Relaxed structures: P-3m1 ZrS2(0001) on I41/amd HfSiO4(101)

7 cells of ZrS2(0001) on 3 of HfSiO4(101), with [1-100] along [010]; the film is strained by +3.3% and +2.9% in the plane and −1.7% along its normal. The learned potential PET-MAD placed the film on the substrate, for up to three pairs of terminations. DFT then relaxed up to 6 Å on each side of the interface, with the rest of the substrate held and the rest of the film rigid, and the same atoms of each slab alone.

The interface (30 Hf, 120 O, 56 S, 30 Si and 28 Zr atoms), relaxed in r2SCAN+rVV10:
264
Lattice="-3.8999 5.2712 0 -8.737 -10.5424 0 0 0 57.6" pbc="T T F"
O -8.768 -8.944 7.223
O -11.118 -5.77 7.222
O -5.606 -5.77 7.222
O -7.156 -3.673 7.223
O -3.993 -0.499 7.222
O -5.543 1.599 7.223
Hf -9.748 -7.213 7.392
Hf -8.136 -1.941 7.392
Hf -2.623 -1.942 7.392
O -9.76 -3.145 7.682
O -4.248 -3.145 7.682
O -2.636 2.126 7.682
O -8.188 -6.057 8.04
Si -12.359 -5.066 7.963
Si -6.846 -5.066 7.963
O -6.575 -0.786 8.04
O -1.063 -0.786 8.04
Si -5.234 0.205 7.963
Si -9.682 -3.084 9.26
Si -4.17 -3.084 9.26
Si -2.558 2.187 9.26
O -9.96 -7.368 9.406
O -8.348 -2.097 9.406
O -2.836 -2.097 9.406
O -12.233 -4.971 9.642
O -6.721 -4.971 9.642
O -5.108 0.3 9.642
O -7.049 -7.775 10.07
O -9.5 -4.466 10.07
O -3.987 -4.466 10.07
O -5.436 -2.503 10.07
O -2.375 0.805 10.07
O -3.824 2.768 10.07
Hf -8.432 -6.237 10.357
Hf -6.819 -0.965 10.357
Hf -1.307 -0.966 10.357
Hf -11.247 -4.242 11.431
Hf -5.735 -4.241 11.431
Hf -4.123 1.03 11.431
O -8.776 -8.005 11.78
O -10.223 -6.051 11.78
O -7.164 -2.734 11.78
O -8.611 -0.78 11.78
O -3.099 -0.78 11.78
O -5.551 2.537 11.78
O -7.47 -5.527 12.044
O -5.858 -0.256 12.044
O -0.346 -0.256 12.044
O -9.779 -3.157 12.534
O -4.267 -3.157 12.534
O -2.654 2.115 12.534
Si -10.087 -7.463 12.554
Si -8.475 -2.192 12.554
Si -2.963 -2.192 12.554
Si -7.331 -5.424 13.657
O -11.539 -4.459 13.676
O -6.027 -4.459 13.676
Si -5.719 -0.153 13.657
Si -0.206 -0.153 13.657
O -4.415 0.812 13.676
O -9.948 -7.36 14.167
O -8.336 -2.089 14.167
O -2.823 -2.089 14.167
O -7.192 -6.83 14.453
O -8.635 -4.879 14.453
O -5.58 -1.559 14.453
O -7.023 0.392 14.453
O -1.51 0.392 14.453
O -3.967 3.712 14.453
Hf -10.087 -3.385 14.759
Hf -4.575 -3.385 14.759
Hf -2.963 1.886 14.759
Hf -8.944 -6.617 15.862
Hf -7.331 -1.346 15.862
Hf -1.819 -1.346 15.862
O -7.939 -8.443 16.168
O -10.396 -5.122 16.168
O -4.883 -5.122 16.168
O -6.327 -3.171 16.168
O -3.271 0.149 16.168
O -4.714 2.1 16.168
O -9.083 -2.642 16.455
O -3.571 -2.642 16.455
O -1.958 2.63 16.455
O -7.491 -5.542 16.945
O -5.879 -0.271 16.945
O -0.367 -0.271 16.945
Si -11.7 -4.578 16.965
Si -6.187 -4.578 16.965
Si -4.575 0.693 16.965
Si -10.556 -7.81 18.068
O -9.252 -6.845 18.087
Si -8.944 -2.539 18.068
Si -3.431 -2.539 18.068
O -7.639 -1.574 18.087
O -2.127 -1.574 18.087
O -11.56 -4.475 18.578
O -6.048 -4.475 18.578
O -4.436 0.797 18.578
O -6.348 -7.265 18.864
O -8.804 -3.945 18.864
O -3.292 -3.945 18.864
O -4.735 -1.994 18.864
O -1.68 1.326 18.864
O -3.123 3.277 18.864
Hf -7.8 -5.771 19.171
Hf -6.187 -0.499 19.171
Hf -0.675 -0.5 19.171
Hf -10.556 -3.731 20.273
Hf -5.044 -3.731 20.273
Hf -3.431 1.54 20.273
O -8.108 -7.508 20.58
O -9.551 -5.557 20.58
O -6.496 -2.237 20.58
O -7.939 -0.286 20.58
O -2.427 -0.286 20.58
O -4.883 3.034 20.58
O -12.307 -5.027 20.866
O -6.795 -5.027 20.866
O -5.183 0.244 20.866
Si -9.412 -6.964 21.376
O -9.104 -2.657 21.357
O -3.591 -2.657 21.357
Si -7.8 -1.692 21.376
Si -2.288 -1.692 21.376
O -1.979 2.614 21.357
Si -12.168 -4.925 22.479
Si -6.656 -4.925 22.479
O -10.864 -3.96 22.499
O -5.352 -3.96 22.499
Si -5.044 0.347 22.479
O -3.74 1.311 22.499
O -9.285 -6.869 22.998
O -7.674 -1.599 22.997
O -2.159 -1.597 22.998
O -6.525 -6.338 23.257
O -7.969 -4.384 23.258
O -4.91 -1.067 23.255
O -6.356 0.888 23.255
O -0.847 0.887 23.255
O -3.301 4.202 23.255
Hf -9.407 -2.88 23.602
Hf -3.891 -2.878 23.596
Hf -2.279 2.393 23.605
Hf -8.307 -6.144 24.677
Hf -6.694 -0.873 24.669
Hf -1.177 -0.871 24.675
O -7.256 -7.928 24.975
O -9.702 -4.615 24.977
O -4.193 -4.618 24.958
O -5.647 -2.659 24.955
O -2.578 0.655 24.978
O -4.03 2.613 24.976
O -10.025 -7.409 25.387
O -8.43 -2.151 25.38
O -2.907 -2.15 25.385
O -12.306 -5.028 25.635
O -6.793 -5.029 25.646
O -5.186 0.24 25.644
Si -10.981 -4.044 25.783
Si -5.466 -4.042 25.764
Si -3.858 1.224 25.783
O -8.554 -6.327 27.013
Si -2.776 -2.053 27.043
Si -8.287 -2.048 27.037
O -6.95 -1.064 26.957
O -1.441 -1.066 27.009
Si -9.895 -7.316 27.051
O -5.375 -3.971 27.345
O -10.903 -3.984 27.369
O -3.792 1.278 27.367
Hf -12.529 -5.186 27.695
Hf -6.995 -5.17 27.692
Hf -5.418 0.072 27.692
O -9.613 -8.716 27.793
O -11.145 -6.636 27.806
O -5.616 -6.625 27.816
O -7.989 -3.435 27.801
O -4.025 -1.365 27.801
O -6.386 1.823 27.802
S -6.478 -0.71 30.315
S -9.124 -6.754 30.415
S -6.177 -4.525 30.373
S -9.615 -3.06 30.4
S -0.033 0.01 30.437
S -3.493 1.48 30.411
S -3.036 -2.234 30.453
Zr -5.194 -2.517 31.732
Zr -8.72 -1.05 31.656
Zr -2.566 3.459 31.725
Zr -7.83 -8.485 31.818
Zr -2.243 -0.256 31.849
Zr -5.654 1.314 31.843
Zr -8.341 -4.754 31.867
S -3.973 -4.31 33.111
S -7.391 -2.709 33.123
S -10.035 -8.775 33.181
S -6.935 -6.507 33.172
S -10.502 -5.048 33.187
S -4.408 -0.522 33.197
S -4.74 3.284 33.187
S -9.164 -6.776 36.162
S -6.11 -4.517 36.162
S -9.587 -3.01 36.162
S -3.057 -2.257 36.162
S -6.533 -0.751 36.162
S -0.003 0.002 36.162
S -3.48 1.508 36.162
Zr -7.861 -8.532 37.554
Zr -8.284 -4.767 37.554
Zr -5.23 -2.508 37.554
Zr -8.707 -1.002 37.554
Zr -2.177 -0.249 37.554
Zr -5.654 1.257 37.554
Zr -2.6 3.516 37.554
S -6.986 -6.525 38.944
S -10.463 -5.019 38.944
S -3.933 -4.266 38.944
S -7.409 -2.76 38.944
S -4.356 -0.5 38.944
S -1.302 1.758 38.944
S -4.779 3.265 38.944
S -9.164 -6.776 41.919
S -6.11 -4.517 41.919
S -9.587 -3.01 41.919
S -3.057 -2.257 41.919
S -6.533 -0.751 41.919
S -0.003 0.002 41.919
S -3.48 1.508 41.919
Zr -7.861 -8.532 43.311
Zr -8.284 -4.767 43.311
Zr -5.23 -2.508 43.311
Zr -8.707 -1.002 43.311
Zr -2.177 -0.249 43.311
Zr -5.654 1.257 43.311
Zr -2.6 3.516 43.311
S -6.986 -6.525 44.702
S -10.463 -5.019 44.702
S -3.933 -4.266 44.702
S -7.409 -2.76 44.702
S -4.356 -0.5 44.702
S -1.302 1.758 44.702
S -4.779 3.265 44.702
S -9.163 -6.772 47.634
S -6.11 -4.513 47.634
S -9.586 -3.007 47.634
S -3.056 -2.254 47.634
S -6.533 -0.748 47.634
S -0.003 0.005 47.634
S -3.479 1.511 47.634
Zr -7.862 -8.537 49.019
Zr -8.285 -4.772 49.019
Zr -5.232 -2.513 49.019
Zr -8.709 -1.007 49.019
Zr -2.179 -0.254 49.019
Zr -5.655 1.252 49.019
Zr -2.602 3.511 49.019
S -6.987 -6.525 50.405
S -10.464 -5.019 50.405
S -3.934 -4.266 50.405
S -7.411 -2.76 50.405
S -4.357 -0.501 50.405
S -1.304 1.758 50.405
S -4.78 3.265 50.405

The strained slab of P-3m1 ZrS2(0001) alone (56 S and 28 Zr atoms), relaxed in r2SCAN+rVV10:
84
Lattice="-3.8999 5.2712 0 -8.737 -10.5424 0 0 0 33.6" pbc="T T F"
S -9.179 -6.756 6.827
S -6.125 -4.497 6.827
S -9.602 -2.991 6.827
S -3.072 -2.238 6.827
S -6.549 -0.732 6.827
S -0.019 0.021 6.827
S -3.495 1.527 6.827
Zr -7.877 -8.515 8.213
Zr -8.3 -4.75 8.213
Zr -5.247 -2.491 8.213
Zr -8.723 -0.985 8.213
Zr -2.193 -0.232 8.213
Zr -5.67 1.274 8.213
Zr -2.616 3.533 8.213
S -6.999 -6.505 9.598
S -10.476 -4.999 9.598
S -3.946 -4.246 9.598
S -7.422 -2.74 9.598
S -4.369 -0.48 9.598
S -1.315 1.779 9.598
S -4.792 3.285 9.598
S -9.171 -6.765 12.53
S -6.118 -4.506 12.53
S -9.595 -3 12.53
S -3.065 -2.247 12.53
S -6.541 -0.741 12.53
S -0.011 0.012 12.53
S -3.488 1.518 12.53
Zr -7.868 -8.521 13.921
Zr -8.292 -4.756 13.921
Zr -5.238 -2.497 13.921
Zr -8.715 -0.991 13.921
Zr -2.185 -0.238 13.921
Zr -5.661 1.268 13.921
Zr -2.608 3.527 13.921
S -6.994 -6.514 15.312
S -10.471 -5.008 15.312
S -3.941 -4.255 15.312
S -7.417 -2.749 15.312
S -4.364 -0.49 15.312
S -1.31 1.769 15.312
S -4.787 3.275 15.312
S -9.171 -6.765 18.287
S -6.118 -4.506 18.287
S -9.595 -3 18.287
S -3.065 -2.247 18.287
S -6.541 -0.741 18.287
S -0.011 0.012 18.287
S -3.488 1.518 18.287
Zr -7.868 -8.521 19.679
Zr -8.292 -4.756 19.679
Zr -5.238 -2.497 19.679
Zr -8.715 -0.991 19.679
Zr -2.185 -0.238 19.679
Zr -5.661 1.268 19.679
Zr -2.608 3.527 19.679
S -6.994 -6.514 21.069
S -10.471 -5.008 21.069
S -3.941 -4.255 21.069
S -7.417 -2.749 21.069
S -4.364 -0.49 21.069
S -1.31 1.769 21.069
S -4.787 3.275 21.069
S -9.171 -6.762 24.002
S -6.117 -4.503 24.002
S -9.594 -2.997 24.002
S -3.064 -2.244 24.002
S -6.541 -0.738 24.002
S -0.011 0.016 24.002
S -3.487 1.522 24.002
Zr -7.87 -8.527 25.386
Zr -8.293 -4.762 25.386
Zr -5.24 -2.502 25.386
Zr -8.716 -0.996 25.386
Zr -2.186 -0.243 25.386
Zr -5.663 1.263 25.386
Zr -2.61 3.522 25.386
S -6.995 -6.514 26.773
S -10.472 -5.008 26.773
S -3.942 -4.255 26.773
S -7.418 -2.749 26.773
S -4.365 -0.49 26.773
S -1.312 1.769 26.773
S -4.788 3.275 26.773
